Relaxed crystal structures

Ba3CrNb32O56 (Pm), relaxed in r2SCAN:
{"group": "P11m", "cell": {"a": 9.397, "b": 10.276, "c": 11.924, "gamma": 89.86}, "sites": [["Cr", "1a", 0.0917, -0.1244, 0], ["Ba", "1a", 0.4997, 0.4983, 0], ["Ba", "1b", -0.0061, 0.0081, 0.5], ["Ba", "1b", 0.4996, 0.499, 0.5], ["Nb", "1a", 0.118, 0.3313, 0], ["Nb", "1a", 0.8758, 0.6626, 0], ["Nb", "1a", 0.389, 0.8329, 0], ["Nb", "1a", 0.6206, 0.1642, 0], ["Nb", "1b", 0.1181, 0.3348, 0.5], ["Nb", "1b", 0.8796, 0.6638, 0.5], ["Nb", "1b", 0.3835, 0.8349, 0.5], ["Nb", "1b", 0.6212, 0.165, 0.5], ["Nb", "2c", 0.1166, 0.8411, 0.2579], ["Nb", "2c", 0.8833, 0.1616, 0.2423], ["Nb", "2c", 0.382, 0.3371, 0.2501], ["Nb", "2c", 0.6188, 0.6632, 0.2517], ["Nb", "2c", 0.123, 0.5742, 0.1153], ["Nb", "2c", 0.8759, 0.4234, 0.1159], ["Nb", "2c", 0.3772, 0.0773, 0.115], ["Nb", "2c", 0.6271, 0.9237, 0.1154], ["Nb", "2c", 0.1237, 0.5759, 0.3845], ["Nb", "2c", 0.8774, 0.422, 0.3845], ["Nb", "2c", 0.3781, 0.0777, 0.3847], ["Nb", "2c", 0.6253, 0.9252, 0.3842], ["O", "2c", 0, -0.0001, 0.26], ["O", "2c", 0.5003, 0.5001, 0.2497], ["O", "2c", -0.0005, 0.5019, 0.2497], ["O", "2c", 0.4986, -0.0012, 0.2501], ["O", "1a", 0.2499, 0.1594, 0], ["O", "1a", 0.7524, 0.8397, 0], ["O", "1a", 0.2559, 0.6567, 0], ["O", "1a", 0.7442, 0.3433, 0], ["O", "1b", 0.244, 0.1553, 0.5], ["O", "1b", 0.7566, 0.8442, 0.5], ["O", "1b", 0.2557, 0.6569, 0.5], ["O", "1b", 0.7431, 0.3457, 0.5], ["O", "2c", 0.226, 0.6808, 0.2488], ["O", "2c", 0.7713, 0.3204, 0.2505], ["O", "2c", 0.2713, 0.1789, 0.2498], ["O", "2c", 0.7317, 0.8205, 0.2504], ["O", "2c", 0.0076, 0.7588, 0.1192], ["O", "2c", 0.9969, 0.2481, 0.126], ["O", "2c", 0.4942, 0.2533, 0.1236], ["O", "2c", 0.5071, 0.747, 0.1249], ["O", "2c", 0.0048, 0.7542, 0.3764], ["O", "2c", 0.9931, 0.2477, 0.376], ["O", "2c", 0.4936, 0.2545, 0.3762], ["O", "2c", 0.5064, 0.7467, 0.3763], ["O", "2c", 0.2369, 0.9139, 0.1203], ["O", "2c", 0.753, 0.0885, 0.129], ["O", "2c", 0.2561, 0.4132, 0.1253], ["O", "2c", 0.7428, 0.587, 0.1255], ["O", "2c", 0.2448, 0.9127, 0.3744], ["O", "2c", 0.7554, 0.0881, 0.3749], ["O", "2c", 0.2568, 0.4135, 0.3739], ["O", "2c", 0.7432, 0.5873, 0.3749]]}

Ba3MgNb32O56 (Pm), relaxed in r2SCAN:
{"group": "P11m", "cell": {"a": 9.381, "b": 10.274, "c": 11.918, "gamma": 89.91}, "sites": [["Mg", "1a", 0.0803, -0.1097, 0], ["Ba", "1a", 0.4996, 0.4988, 0], ["Ba", "1b", -0.005, 0.007, 0.5], ["Ba", "1b", 0.4997, 0.4989, 0.5], ["Nb", "1a", 0.1182, 0.3324, 0], ["Nb", "1a", 0.8767, 0.663, 0], ["Nb", "1a", 0.3882, 0.8331, 0], ["Nb", "1a", 0.6197, 0.1644, 0], ["Nb", "1b", 0.1183, 0.3348, 0.5], ["Nb", "1b", 0.8799, 0.6639, 0.5], ["Nb", "1b", 0.3832, 0.8351, 0.5], ["Nb", "1b", 0.6212, 0.165, 0.5], ["Nb", "2c", 0.1173, 0.8397, 0.2563], ["Nb", "2c", 0.8834, 0.1618, 0.2429], ["Nb", "2c", 0.3817, 0.3369, 0.2497], ["Nb", "2c", 0.6189, 0.6632, 0.2517], ["Nb", "2c", 0.1229, 0.5759, 0.1153], ["Nb", "2c", 0.876, 0.4236, 0.1158], ["Nb", "2c", 0.3759, 0.0762, 0.1151], ["Nb", "2c", 0.627, 0.9239, 0.1154], ["Nb", "2c", 0.1241, 0.5758, 0.3845], ["Nb", "2c", 0.8774, 0.4221, 0.3844], ["Nb", "2c", 0.3779, 0.0777, 0.3846], ["Nb", "2c", 0.6254, 0.9251, 0.3842], ["O", "2c", 0.0003, -0.0003, 0.2566], ["O", "2c", 0.5005, 0.5001, 0.2497], ["O", "2c", -0.0004, 0.502, 0.2497], ["O", "2c", 0.4989, -0.001, 0.2499], ["O", "1a", 0.2464, 0.1569, 0], ["O", "1a", 0.7573, 0.8438, 0], ["O", "1a", 0.2555, 0.6581, 0], ["O", "1a", 0.7437, 0.3437, 0], ["O", "1b", 0.2438, 0.1552, 0.5], ["O", "1b", 0.7569, 0.8443, 0.5], ["O", "1b", 0.256, 0.657, 0.5], ["O", "1b", 0.743, 0.3457, 0.5], ["O", "2c", 0.228, 0.6805, 0.2491], ["O", "2c", 0.771, 0.3206, 0.2503], ["O", "2c", 0.2703, 0.1789, 0.25], ["O", "2c", 0.732, 0.8207, 0.2505], ["O", "2c", 0.0094, 0.7596, 0.1178], ["O", "2c", 0.9967, 0.2483, 0.1257], ["O", "2c", 0.4932, 0.2532, 0.1234], ["O", "2c", 0.5075, 0.7471, 0.1247], ["O", "2c", 0.0048, 0.754, 0.3757], ["O", "2c", 0.9933, 0.2474, 0.3759], ["O", "2c", 0.4938, 0.2543, 0.376], ["O", "2c", 0.5063, 0.7468, 0.3763], ["O", "2c", 0.2356, 0.9133, 0.1182], ["O", "2c", 0.7533, 0.0891, 0.1283], ["O", "2c", 0.2563, 0.4138, 0.1252], ["O", "2c", 0.743, 0.5877, 0.1254], ["O", "2c", 0.2446, 0.9129, 0.3739], ["O", "2c", 0.7561, 0.0879, 0.3749], ["O", "2c", 0.257, 0.4134, 0.3741], ["O", "2c", 0.7433, 0.5873, 0.375]]}

Ba3ZnNb32O56 (Pm), relaxed in r2SCAN:
{"group": "P11m", "cell": {"a": 9.391, "b": 10.275, "c": 11.923, "gamma": 89.87}, "sites": [["Zn", "1a", 0.0889, -0.1218, 0], ["Ba", "1a", 0.4995, 0.4986, 0], ["Ba", "1b", -0.0062, 0.0083, 0.5], ["Ba", "1b", 0.4994, 0.4987, 0.5], ["Nb", "1a", 0.1182, 0.3319, 0], ["Nb", "1a", 0.8759, 0.6627, 0], ["Nb", "1a", 0.3889, 0.833, 0], ["Nb", "1a", 0.6201, 0.1643, 0], ["Nb", "1b", 0.1181, 0.3347, 0.5], ["Nb", "1b", 0.8793, 0.6636, 0.5], ["Nb", "1b", 0.3835, 0.835, 0.5], ["Nb", "1b", 0.6212, 0.165, 0.5], ["Nb", "2c", 0.1164, 0.8403, 0.2582], ["Nb", "2c", 0.8834, 0.1616, 0.2423], ["Nb", "2c", 0.3819, 0.3369, 0.2497], ["Nb", "2c", 0.6187, 0.6631, 0.2518], ["Nb", "2c", 0.1226, 0.575, 0.1153], ["Nb", "2c", 0.8758, 0.4235, 0.1158], ["Nb", "2c", 0.3764, 0.0766, 0.115], ["Nb", "2c", 0.627, 0.9237, 0.1154], ["Nb", "2c", 0.1238, 0.5756, 0.3845], ["Nb", "2c", 0.8774, 0.4219, 0.3844], ["Nb", "2c", 0.3781, 0.0778, 0.3847], ["Nb", "2c", 0.6253, 0.9252, 0.3842], ["O", "2c", 0, -0.0002, 0.2591], ["O", "2c", 0.5004, 0.5001, 0.2498], ["O", "2c", -0.0006, 0.5018, 0.2497], ["O", "2c", 0.4989, -0.001, 0.25], ["O", "1a", 0.2493, 0.1592, 0], ["O", "1a", 0.7539, 0.8412, 0], ["O", "1a", 0.2548, 0.6581, 0], ["O", "1a", 0.7439, 0.3434, 0], ["O", "1b", 0.2439, 0.1552, 0.5], ["O", "1b", 0.7566, 0.8441, 0.5], ["O", "1b", 0.2555, 0.657, 0.5], ["O", "1b", 0.743, 0.3456, 0.5], ["O", "2c", 0.2267, 0.6806, 0.2492], ["O", "2c", 0.7712, 0.3204, 0.2504], ["O", "2c", 0.2708, 0.1789, 0.25], ["O", "2c", 0.7317, 0.8205, 0.2505], ["O", "2c", 0.008, 0.7584, 0.1197], ["O", "2c", 0.9968, 0.2481, 0.1258], ["O", "2c", 0.4939, 0.2533, 0.1236], ["O", "2c", 0.5071, 0.747, 0.1248], ["O", "2c", 0.0043, 0.754, 0.3762], ["O", "2c", 0.9931, 0.2475, 0.376], ["O", "2c", 0.4935, 0.2544, 0.3762], ["O", "2c", 0.5063, 0.7468, 0.3763], ["O", "2c", 0.2371, 0.9136, 0.1201], ["O", "2c", 0.753, 0.0887, 0.1287], ["O", "2c", 0.2562, 0.4136, 0.1254], ["O", "2c", 0.7429, 0.5874, 0.1254], ["O", "2c", 0.2446, 0.9128, 0.3742], ["O", "2c", 0.7555, 0.088, 0.3749], ["O", "2c", 0.2567, 0.4134, 0.374], ["O", "2c", 0.7431, 0.5872, 0.375]]}

Ba3Nb32VO56 (P1), relaxed in r2SCAN:
{"group": "P1", "cell": {"a": 9.4, "b": 10.289, "c": 11.901, "alpha": 90.23, "beta": 90.22, "gamma": 90.07}, "sites": [["V", "1a", 0.1131, 0.0887, 0.1377], ["Ba", "1a", 0.5014, 0.4998, -0.0018], ["Ba", "1a", -0.0006, -0.001, 0.5031], ["Ba", "1a", 0.5002, 0.5006, 0.5012], ["Nb", "1a", 0.119, 0.3371, -0.0037], ["Nb", "1a", 0.8832, 0.6681, -0.0006], ["Nb", "1a", 0.3823, 0.8354, 0.0004], ["Nb", "1a", 0.6242, 0.1649, -0.0026], ["Nb", "1a", 0.1166, 0.3341, 0.5], ["Nb", "1a", 0.8811, 0.6646, 0.5017], ["Nb", "1a", 0.3788, 0.8341, 0.5009], ["Nb", "1a", 0.6159, 0.1644, 0.5022], ["Nb", "1a", 0.1151, 0.829, 0.2494], ["Nb", "1a", 0.867, 0.1633, 0.2536], ["Nb", "1a", 0.3842, 0.3407, 0.2506], ["Nb", "1a", 0.6215, 0.6663, 0.2503], ["Nb", "1a", 0.1161, 0.841, 0.7583], ["Nb", "1a", 0.8844, 0.1607, 0.7562], ["Nb", "1a", 0.3801, 0.3375, 0.7483], ["Nb", "1a", 0.6184, 0.6637, 0.7497], ["Nb", "1a", 0.1256, 0.5747, 0.1151], ["Nb", "1a", 0.8767, 0.4257, 0.1139], ["Nb", "1a", 0.394, 0.0763, 0.1168], ["Nb", "1a", 0.6322, 0.9218, 0.114], ["Nb", "1a", 0.1232, 0.5742, 0.3848], ["Nb", "1a", 0.8752, 0.4242, 0.3841], ["Nb", "1a", 0.3726, 0.0727, 0.3841], ["Nb", "1a", 0.6217, 0.9217, 0.3869], ["Nb", "1a", 0.1223, 0.5778, 0.6156], ["Nb", "1a", 0.8762, 0.4219, 0.6148], ["Nb", "1a", 0.3733, 0.0744, 0.616], ["Nb", "1a", 0.6229, 0.925, 0.6172], ["Nb", "1a", 0.1244, 0.5778, 0.8836], ["Nb", "1a", 0.8762, 0.4259, 0.8825], ["Nb", "1a", 0.3765, 0.0771, 0.8858], ["Nb", "1a", 0.6251, 0.9238, 0.8848], ["O", "1a", -0.0019, 0.0003, 0.2567], ["O", "1a", 0.4963, 0.496, 0.2492], ["O", "1a", 0.0003, 0.0005, 0.7388], ["O", "1a", 0.4997, 0.4994, 0.7509], ["O", "1a", -0.0001, 0.5002, 0.2494], ["O", "1a", 0.5045, -0.0023, 0.2509], ["O", "1a", 0.0001, 0.5008, 0.7494], ["O", "1a", 0.4974, 0, 0.7512], ["O", "1a", 0.242, 0.1516, 0.0068], ["O", "1a", 0.7525, 0.8382, -0.0018], ["O", "1a", 0.2572, 0.6571, 0.0007], ["O", "1a", 0.7445, 0.3456, -0.0022], ["O", "1a", 0.2414, 0.1541, 0.4988], ["O", "1a", 0.7552, 0.8441, 0.5019], ["O", "1a", 0.257, 0.6538, 0.5], ["O", "1a", 0.741, 0.3448, 0.4989], ["O", "1a", 0.2327, 0.677, 0.2507], ["O", "1a", 0.7655, 0.3246, 0.2486], ["O", "1a", 0.2613, 0.172, 0.241], ["O", "1a", 0.7341, 0.8202, 0.2527], ["O", "1a", 0.2278, 0.6817, 0.7499], ["O", "1a", 0.772, 0.3199, 0.749], ["O", "1a", 0.2694, 0.1786, 0.7514], ["O", "1a", 0.7299, 0.8216, 0.7504], ["O", "1a", 0.0049, 0.7502, 0.1264], ["O", "1a", 0.9943, 0.2499, 0.1253], ["O", "1a", 0.4988, 0.2538, 0.1247], ["O", "1a", 0.5071, 0.7469, 0.1245], ["O", "1a", 0.0058, 0.7513, 0.3764], ["O", "1a", 0.9901, 0.2477, 0.3754], ["O", "1a", 0.4899, 0.2515, 0.3742], ["O", "1a", 0.5058, 0.7449, 0.3762], ["O", "1a", 0.0072, 0.7519, 0.6243], ["O", "1a", 0.9918, 0.2475, 0.623], ["O", "1a", 0.491, 0.2536, 0.6236], ["O", "1a", 0.5059, 0.7457, 0.6243], ["O", "1a", 0.0045, 0.7527, 0.8747], ["O", "1a", 0.9959, 0.2499, 0.8733], ["O", "1a", 0.4921, 0.2535, 0.8771], ["O", "1a", 0.5052, 0.7476, 0.8766], ["O", "1a", 0.2418, 0.9213, 0.1291], ["O", "1a", 0.7558, 0.0893, 0.127], ["O", "1a", 0.2568, 0.4104, 0.1243], ["O", "1a", 0.7441, 0.5868, 0.1259], ["O", "1a", 0.2437, 0.9105, 0.3744], ["O", "1a", 0.7518, 0.0876, 0.3766], ["O", "1a", 0.2555, 0.4098, 0.3731], ["O", "1a", 0.7417, 0.5866, 0.3739], ["O", "1a", 0.2441, 0.9114, 0.625], ["O", "1a", 0.7528, 0.0885, 0.6249], ["O", "1a", 0.2562, 0.4126, 0.6257], ["O", "1a", 0.7426, 0.5867, 0.6259], ["O", "1a", 0.2484, 0.9123, 0.8737], ["O", "1a", 0.7533, 0.0881, 0.8698], ["O", "1a", 0.2564, 0.4138, 0.8741], ["O", "1a", 0.7436, 0.5884, 0.8743]]}

Ba3Nb32VO56 (Pm), relaxed in r2SCAN:
{"group": "P11m", "cell": {"a": 9.421, "b": 10.269, "c": 11.924, "gamma": 89.7}, "sites": [["V", "1a", 0.1086, -0.1555, 0], ["Ba", "1a", 0.5005, 0.4987, 0], ["Ba", "1b", -0.0053, 0.0061, 0.5], ["Ba", "1b", 0.4997, 0.4992, 0.5], ["Nb", "1a", 0.1175, 0.3311, 0], ["Nb", "1a", 0.8735, 0.6618, 0], ["Nb", "1a", 0.3937, 0.8357, 0], ["Nb", "1a", 0.6205, 0.1646, 0], ["Nb", "1b", 0.1179, 0.3343, 0.5], ["Nb", "1b", 0.8805, 0.6642, 0.5], ["Nb", "1b", 0.383, 0.8347, 0.5], ["Nb", "1b", 0.621, 0.1648, 0.5], ["Nb", "2c", 0.1174, 0.8409, 0.2564], ["Nb", "2c", 0.8836, 0.1613, 0.2431], ["Nb", "2c", 0.3824, 0.3375, 0.2505], ["Nb", "2c", 0.6191, 0.6632, 0.2519], ["Nb", "2c", 0.1183, 0.5724, 0.1167], ["Nb", "2c", 0.8747, 0.4217, 0.1159], ["Nb", "2c", 0.3781, 0.0777, 0.115], ["Nb", "2c", 0.6294, 0.9249, 0.1158], ["Nb", "2c", 0.1233, 0.5758, 0.3847], ["Nb", "2c", 0.8772, 0.4219, 0.3847], ["Nb", "2c", 0.3779, 0.0772, 0.3846], ["Nb", "2c", 0.6251, 0.9249, 0.3843], ["O", "2c", 0.0001, -0.0007, 0.2591], ["O", "2c", 0.4996, 0.5003, 0.2501], ["O", "2c", -0.0017, 0.5006, 0.2497], ["O", "2c", 0.4997, -0.0008, 0.2501], ["O", "1a", 0.2502, 0.1591, 0], ["O", "1a", 0.7538, 0.8405, 0], ["O", "1a", 0.2389, 0.6754, 0], ["O", "1a", 0.7427, 0.3432, 0], ["O", "1b", 0.2443, 0.1551, 0.5], ["O", "1b", 0.7563, 0.8439, 0.5], ["O", "1b", 0.2558, 0.6557, 0.5], ["O", "1b", 0.7435, 0.3452, 0.5], ["O", "2c", 0.225, 0.679, 0.2482], ["O", "2c", 0.7711, 0.3201, 0.251], ["O", "2c", 0.2719, 0.1792, 0.2494], ["O", "2c", 0.7318, 0.8201, 0.2511], ["O", "2c", 0.0006, 0.7537, 0.1253], ["O", "2c", 0.9967, 0.2474, 0.1261], ["O", "2c", 0.4939, 0.2542, 0.1236], ["O", "2c", 0.5095, 0.7472, 0.1246], ["O", "2c", 0.0063, 0.7542, 0.3773], ["O", "2c", 0.9931, 0.247, 0.3761], ["O", "2c", 0.4932, 0.2545, 0.3762], ["O", "2c", 0.5066, 0.7465, 0.3763], ["O", "2c", 0.2423, 0.9124, 0.1228], ["O", "2c", 0.7534, 0.0897, 0.1289], ["O", "2c", 0.256, 0.4154, 0.1245], ["O", "2c", 0.741, 0.5851, 0.1255], ["O", "2c", 0.245, 0.9122, 0.3748], ["O", "2c", 0.7553, 0.0876, 0.3749], ["O", "2c", 0.2562, 0.4128, 0.3738], ["O", "2c", 0.7436, 0.5872, 0.3748]]}

Ba3TiNb32O56 (Pm), relaxed in r2SCAN:
{"group": "P11m", "cell": {"a": 9.416, "b": 10.27, "c": 11.937, "gamma": 89.73}, "sites": [["Ti", "1a", 0.1067, -0.1755, 0], ["Ba", "1a", 0.5014, 0.4985, 0], ["Ba", "1b", -0.004, 0.0042, 0.5], ["Ba", "1b", 0.5003, 0.5004, 0.5], ["Nb", "1a", 0.1162, 0.3301, 0], ["Nb", "1a", 0.8774, 0.6665, 0], ["Nb", "1a", 0.3947, 0.8365, 0], ["Nb", "1a", 0.6197, 0.1647, 0], ["Nb", "1b", 0.1179, 0.3343, 0.5], ["Nb", "1b", 0.8817, 0.6649, 0.5], ["Nb", "1b", 0.3831, 0.8345, 0.5], ["Nb", "1b", 0.6209, 0.1645, 0.5], ["Nb", "2c", 0.1181, 0.8412, 0.255], ["Nb", "2c", 0.8833, 0.1608, 0.244], ["Nb", "2c", 0.3828, 0.3375, 0.2515], ["Nb", "2c", 0.621, 0.6622, 0.2512], ["Nb", "2c", 0.1172, 0.5684, 0.1177], ["Nb", "2c", 0.8739, 0.421, 0.116], ["Nb", "2c", 0.3773, 0.0781, 0.1152], ["Nb", "2c", 0.6288, 0.9257, 0.1162], ["Nb", "2c", 0.1235, 0.5763, 0.3848], ["Nb", "2c", 0.8771, 0.422, 0.3849], ["Nb", "2c", 0.3774, 0.0766, 0.3848], ["Nb", "2c", 0.6248, 0.9244, 0.3845], ["O", "2c", -0.0004, -0.0007, 0.2589], ["O", "2c", 0.4988, 0.5003, 0.2498], ["O", "2c", -0.0016, 0.4992, 0.2498], ["O", "2c", 0.4992, -0.0005, 0.2499], ["O", "1a", 0.2504, 0.1597, 0], ["O", "1a", 0.754, 0.8416, 0], ["O", "1a", 0.2397, 0.6773, 0], ["O", "1a", 0.7407, 0.3452, 0], ["O", "1b", 0.2443, 0.1553, 0.5], ["O", "1b", 0.7566, 0.8441, 0.5], ["O", "1b", 0.2569, 0.6547, 0.5], ["O", "1b", 0.7436, 0.3451, 0.5], ["O", "2c", 0.2247, 0.6783, 0.2468], ["O", "2c", 0.7711, 0.3203, 0.251], ["O", "2c", 0.2719, 0.1788, 0.2493], ["O", "2c", 0.7313, 0.8207, 0.2507], ["O", "2c", -0.0019, 0.7527, 0.1308], ["O", "2c", 0.9953, 0.2469, 0.1262], ["O", "2c", 0.4933, 0.2539, 0.1236], ["O", "2c", 0.509, 0.7485, 0.1243], ["O", "2c", 0.0074, 0.7539, 0.3784], ["O", "2c", 0.9932, 0.247, 0.3762], ["O", "2c", 0.4934, 0.2545, 0.3762], ["O", "2c", 0.5074, 0.7464, 0.3764], ["O", "2c", 0.238, 0.9134, 0.1193], ["O", "2c", 0.7526, 0.0905, 0.1287], ["O", "2c", 0.2554, 0.4143, 0.1246], ["O", "2c", 0.7405, 0.5846, 0.1271], ["O", "2c", 0.2456, 0.9118, 0.3754], ["O", "2c", 0.7551, 0.0877, 0.3748], ["O", "2c", 0.2562, 0.4125, 0.3736], ["O", "2c", 0.7436, 0.5871, 0.3746]]}

BaNb8O14 (Pbam), relaxed in HSE06:
{"group": "Pbam", "cell": {"a": 9.356, "b": 10.232, "c": 5.931}, "sites": [["Ba", "2a", 0, 0, 0], ["Nb", "4g", 0.1186, 0.3354, 0], ["Nb", "4h", 0.1188, 0.8366, 0.5], ["Nb", "8i", 0.1233, 0.5761, 0.2306], ["O", "2b", 0, 0, 0.5], ["O", "2d", 0, 0.5, 0.5], ["O", "4g", 0.2436, 0.1552, 0], ["O", "4h", 0.2295, 0.6798, 0.5], ["O", "8i", 0.0073, 0.7535, 0.2481], ["O", "8i", 0.2439, 0.9127, 0.2515]]}
